Relaxed structures: F-43m InSb(100) on Fm-3m LiI(100)

4 cells of InSb(100) on 5 of LiI(100), with [01-1] along [01-3]; the film is strained by +2.3% and +2.3% in the plane and −2.6% along its normal. The learned potential PET-MAD placed the film on the substrate, for up to three pairs of terminations. DFT then relaxed up to 6 Å on each side of the interface, with the rest of the substrate held and the rest of the film rigid, and the same atoms of each slab alone.

The interface (35 I, 28 In, 35 Li and 28 Sb atoms), relaxed in r2SCAN+rVV10:
126
Lattice="4.2215 8.443 0 -8.443 4.2215 0 0 0 53.76" pbc="T T F"
I -2.106 2.107 6.527
I -6.327 6.328 6.527
I -2.106 6.328 6.527
I 2.116 6.328 6.527
I -2.106 10.55 6.527
Li -8.438 4.223 6.793
Li -4.216 4.223 6.793
Li 0.005 4.223 6.793
Li -4.216 8.444 6.793
Li 0.005 8.444 6.793
Li -2.097 2.118 9.456
Li -6.319 6.339 9.456
Li -2.097 6.339 9.456
Li 2.124 6.339 9.456
Li -2.097 10.561 9.456
I -8.44 4.219 9.588
I -4.218 4.219 9.588
I 0.003 4.219 9.588
I -4.218 8.441 9.588
I 0.003 8.441 9.588
Li 0 0 12.506
I -2.111 2.111 12.506
Li -4.221 4.221 12.506
Li 0 4.221 12.506
I -6.332 6.332 12.506
I -2.111 6.332 12.506
I 2.111 6.332 12.506
Li -4.221 8.443 12.506
Li 0 8.443 12.506
I -2.111 10.554 12.506
I 0 0 15.491
Li -2.111 2.111 15.491
I -4.221 4.221 15.491
I 0 4.221 15.491
Li -6.332 6.332 15.491
Li -2.111 6.332 15.491
Li 2.111 6.332 15.491
I -4.221 8.443 15.491
I 0 8.443 15.491
Li -2.111 10.554 15.491
Li 0 0 18.476
I -2.111 2.111 18.476
Li -4.221 4.221 18.476
Li 0 4.221 18.476
I -6.332 6.332 18.476
I -2.111 6.332 18.476
I 2.111 6.332 18.476
Li -4.221 8.443 18.476
Li 0 8.443 18.476
I -2.111 10.554 18.476
Li -2.187 2.089 21.369
I -0.052 4.184 21.382
Li -6.266 6.281 21.44
Li 2.029 6.387 21.437
I 4.217 8.443 21.44
I -4.178 8.476 21.382
Li -2.049 10.574 21.374
I -4.208 4.177 21.507
Li -2.112 6.335 21.523
I -0.022 8.487 21.497
Li 0.076 4.238 24.124
Li -4.31 8.428 24.121
Li -0.007 0.005 24.257
I 2.06 6.288 24.291
I -6.294 6.375 24.297
I -2.112 6.331 24.486
I -2.226 10.643 24.748
I -2.029 2.02 24.754
Li -4.23 4.438 25.046
Li 0.003 8.206 25.102
In -1.171 3.047 27.676
In -3.12 9.662 27.676
Sb -3.546 4.401 28.037
Sb -0.749 8.305 28.049
Sb -7.126 6.187 28.096
Sb 2.836 6.528 28.098
In -4.258 2.135 29.723
In 2.075 4.245 29.738
In -2.149 6.35 29.702
In -0.036 0.026 29.779
Sb -0.051 5.29 31.337
Sb -4.242 7.419 31.337
Sb -2.157 1.093 31.359
Sb -2.137 11.619 31.358
In -1.092 3.189 32.939
In -5.313 5.3 32.939
In 1.019 7.411 32.939
In -3.203 9.522 32.939
Sb 1.019 2.134 34.529
Sb -3.203 4.245 34.529
Sb 3.13 6.356 34.529
Sb -1.092 8.466 34.529
In -0.036 0.023 36.119
In -4.258 2.134 36.119
In 2.074 4.245 36.119
In -2.147 6.356 36.119
Sb -2.147 1.079 37.709
Sb -6.369 3.189 37.709
Sb -0.036 5.3 37.709
Sb -4.258 7.411 37.709
In -1.092 3.189 39.299
In -5.313 5.3 39.299
In 1.019 7.411 39.299
In -3.203 9.522 39.299
Sb 1.019 2.134 40.889
Sb -3.203 4.245 40.889
Sb 3.13 6.356 40.889
Sb -1.092 8.466 40.889
In -0.036 0.023 42.478
In -4.258 2.134 42.478
In 2.074 4.245 42.478
In -2.147 6.356 42.478
Sb -2.159 1.085 44.056
Sb -6.357 3.184 44.055
Sb -0.025 5.295 44.055
Sb -4.269 7.418 44.056
In -1.092 3.191 45.669
In -5.316 5.302 45.671
In 1.017 7.413 45.671
In -3.203 9.523 45.669
Sb 0.871 1.844 47.336
In -4.254 2.143 47.258
In 2.079 4.253 47.258
Sb -3.051 4.553 47.331
Sb 3.281 6.664 47.331
Sb -1.24 8.177 47.336

The strained slab of F-43m InSb(100) alone (28 In and 28 Sb atoms), relaxed in r2SCAN+rVV10:
56
Lattice="4.2215 8.443 0 -8.443 4.2215 0 0 0 33.6" pbc="T T F"
In -1.097 3.189 7.027
In -3.208 9.521 7.029
Sb -3.523 4.402 7.106
Sb -7.114 6.198 7.106
Sb 2.809 6.513 7.108
Sb -0.782 8.309 7.108
In -0.043 0.025 8.809
In -4.265 2.136 8.809
In 2.067 4.245 8.809
In -2.154 6.356 8.809
Sb -2.151 1.086 10.434
Sb -0.046 5.297 10.434
Sb -4.262 7.418 10.434
Sb -2.156 11.629 10.434
In -1.102 3.193 12.026
In -5.323 5.304 12.026
In 1.009 7.415 12.026
In -3.212 9.526 12.026
Sb 1.009 2.138 13.616
Sb -3.212 4.249 13.616
Sb 3.12 6.359 13.616
Sb -1.102 8.47 13.616
In -0.046 0.027 15.206
In -4.268 2.138 15.206
In 2.064 4.249 15.206
In -2.157 6.359 15.206
Sb -2.157 1.083 16.796
Sb -6.379 3.193 16.796
Sb -0.046 5.304 16.796
Sb -4.268 7.415 16.796
In -1.102 3.193 18.386
In -5.323 5.304 18.386
In 1.009 7.415 18.386
In -3.212 9.526 18.386
Sb 1.009 2.138 19.976
Sb -3.212 4.249 19.976
Sb 3.12 6.359 19.976
Sb -1.102 8.47 19.976
In -0.046 0.027 21.566
In -4.268 2.138 21.566
In 2.064 4.249 21.566
In -2.157 6.359 21.566
Sb -2.169 1.089 23.143
Sb -6.367 3.188 23.142
Sb -0.035 5.299 23.142
Sb -4.279 7.422 23.143
In -1.102 3.195 24.756
In -5.325 5.306 24.758
In 1.007 7.417 24.758
In -3.212 9.527 24.756
In -4.264 2.146 26.345
In 2.069 4.257 26.345
Sb 0.861 1.848 26.423
Sb -3.061 4.557 26.418
Sb 3.271 6.668 26.418
Sb -1.25 8.18 26.423

The interface (35 I, 28 In, 35 Li and 28 Sb atoms), relaxed in r2SCAN+rVV10:
126
Lattice="4.2215 8.443 0 -8.443 4.2215 0 0 0 57.6" pbc="T T F"
I -2.106 2.107 7.273
I -6.327 6.328 7.273
I -2.106 6.328 7.273
I 2.116 6.328 7.273
I -2.106 10.55 7.273
Li -8.438 4.223 7.539
Li -4.216 4.223 7.539
Li 0.005 4.223 7.539
Li -4.216 8.444 7.539
Li 0.005 8.444 7.539
Li -2.097 2.118 10.202
Li -6.319 6.339 10.202
Li -2.097 6.339 10.202
Li 2.124 6.339 10.202
Li -2.097 10.561 10.202
I -8.44 4.219 10.333
I -4.218 4.219 10.333
I 0.003 4.219 10.333
I -4.218 8.441 10.333
I 0.003 8.441 10.333
Li 0 0 13.252
I -2.111 2.111 13.252
Li -4.221 4.221 13.252
Li 0 4.221 13.252
I -6.332 6.332 13.252
I -2.111 6.332 13.252
I 2.111 6.332 13.252
Li -4.221 8.443 13.252
Li 0 8.443 13.252
I -2.111 10.554 13.252
I 0 0 16.237
Li -2.111 2.111 16.237
I -4.221 4.221 16.237
I 0 4.221 16.237
Li -6.332 6.332 16.237
Li -2.111 6.332 16.237
Li 2.111 6.332 16.237
I -4.221 8.443 16.237
I 0 8.443 16.237
Li -2.111 10.554 16.237
Li 0 0 19.222
I -2.111 2.111 19.222
Li -4.221 4.221 19.222
Li 0 4.221 19.222
I -6.332 6.332 19.222
I -2.111 6.332 19.222
I 2.111 6.332 19.222
Li -4.221 8.443 19.222
Li 0 8.443 19.222
I -2.111 10.554 19.222
I -0.017 0.014 22.181
I -4.226 4.202 22.156
I 0.002 4.228 22.162
Li -6.328 6.333 22.247
Li 2.114 6.343 22.205
I -4.207 8.441 22.152
I -0.006 8.444 22.24
Li -2.11 2.104 22.294
Li -2.117 6.32 22.263
Li -2.132 10.57 22.274
Li -0.017 0.047 25.045
Li -4.244 4.196 24.953
Li -0.019 4.199 24.968
Li -4.212 8.432 24.96
Li -0.241 8.536 25.095
I 2.142 6.245 25.193
I -2.184 6.273 25.231
I -6.3 6.351 25.196
I -2.188 10.639 25.248
I -2.054 2.149 25.286
Sb 0.158 8.342 27.91
In 2.901 7.166 28.367
In -7.739 5.277 28.625
Sb -6.188 8.515 29.187
In -1.534 7.015 29.597
In 0.243 10.372 29.809
Sb -6.115 3.528 30.69
Sb -1.461 1.264 30.851
Sb -3.994 7.703 30.933
Sb 0.394 5.419 31.058
In -4.928 5.413 32.464
In 1.504 7.701 32.475
In -2.737 9.861 32.453
In -0.706 3.31 32.589
Sb -2.765 4.476 34.095
Sb -6.987 6.587 34.095
Sb -0.654 8.698 34.095
Sb -4.876 10.809 34.095
In -3.82 2.366 35.685
In -8.042 4.476 35.685
In -1.71 6.587 35.685
In -5.931 8.698 35.685
Sb -1.71 1.31 37.275
Sb -5.931 3.421 37.275
Sb 0.401 5.532 37.275
Sb -3.82 7.643 37.275
In -0.654 3.421 38.865
In -4.876 5.532 38.865
In 1.456 7.643 38.865
In -2.765 9.753 38.865
Sb -2.765 4.476 40.455
Sb -6.987 6.587 40.455
Sb -0.654 8.698 40.455
Sb -4.876 10.809 40.455
In -3.82 2.366 42.045
In -8.042 4.476 42.045
In -1.71 6.587 42.045
In -5.931 8.698 42.045
Sb -1.71 1.31 43.635
Sb -5.931 3.421 43.635
Sb 0.401 5.532 43.635
Sb -3.82 7.643 43.635
In -0.65 3.444 45.204
In -4.891 5.512 45.226
In 1.441 7.623 45.226
In -2.761 9.776 45.204
Sb -2.738 4.511 46.829
Sb -6.985 6.633 46.83
Sb -0.653 8.744 46.83
Sb -4.849 10.843 46.829
In -0.115 0.57 48.294
In -3.267 2.146 48.292
In -2.226 6.902 48.294
In -5.377 8.478 48.292
Sb -1.828 1.088 50.369
Sb -3.939 7.42 50.369

The strained slab of F-43m InSb(100) alone (28 In and 28 Sb atoms), relaxed in r2SCAN+rVV10:
56
Lattice="4.2215 8.443 0 -8.443 4.2215 0 0 0 35.84" pbc="T T F"
Sb 0.091 8.393 6.638
In 2.857 7.324 7.406
In -7.677 5.317 7.577
Sb -6.133 8.602 8.153
In -1.452 7.119 8.515
In 0.215 10.323 8.665
Sb -6.085 3.534 9.628
Sb -1.478 1.29 9.763
Sb -3.934 7.745 9.87
Sb 0.415 5.468 9.992
In -4.891 5.441 11.384
In 1.529 7.728 11.421
In -2.706 9.886 11.398
In -0.681 3.333 11.511
Sb -2.735 4.502 13.028
Sb -6.957 6.613 13.028
Sb -0.625 8.724 13.028
Sb -4.846 10.834 13.028
In -3.791 2.391 14.618
In -8.012 4.502 14.618
In -1.68 6.613 14.618
In -5.902 8.724 14.618
Sb -1.68 1.336 16.208
Sb -5.902 3.447 16.208
Sb 0.431 5.558 16.208
Sb -3.791 7.668 16.208
In -0.625 3.447 17.798
In -4.846 5.558 17.798
In 1.486 7.668 17.798
In -2.735 9.779 17.798
Sb -2.735 4.502 19.388
Sb -6.957 6.613 19.388
Sb -0.625 8.724 19.388
Sb -4.846 10.834 19.388
In -3.791 2.391 20.978
In -8.012 4.502 20.978
In -1.68 6.613 20.978
In -5.902 8.724 20.978
Sb -1.68 1.336 22.568
Sb -5.902 3.447 22.568
Sb 0.431 5.558 22.568
Sb -3.791 7.668 22.568
In -0.621 3.469 24.137
In -2.732 9.802 24.137
In -4.862 5.538 24.159
In 1.471 7.648 24.159
Sb -2.708 4.537 25.762
Sb -6.956 6.659 25.763
Sb -0.623 8.77 25.763
Sb -4.819 10.869 25.762
In -0.086 0.596 27.227
In -3.237 2.172 27.225
In -2.196 6.928 27.227
In -5.348 8.504 27.225
Sb -1.799 1.113 29.302
Sb -3.909 7.446 29.302
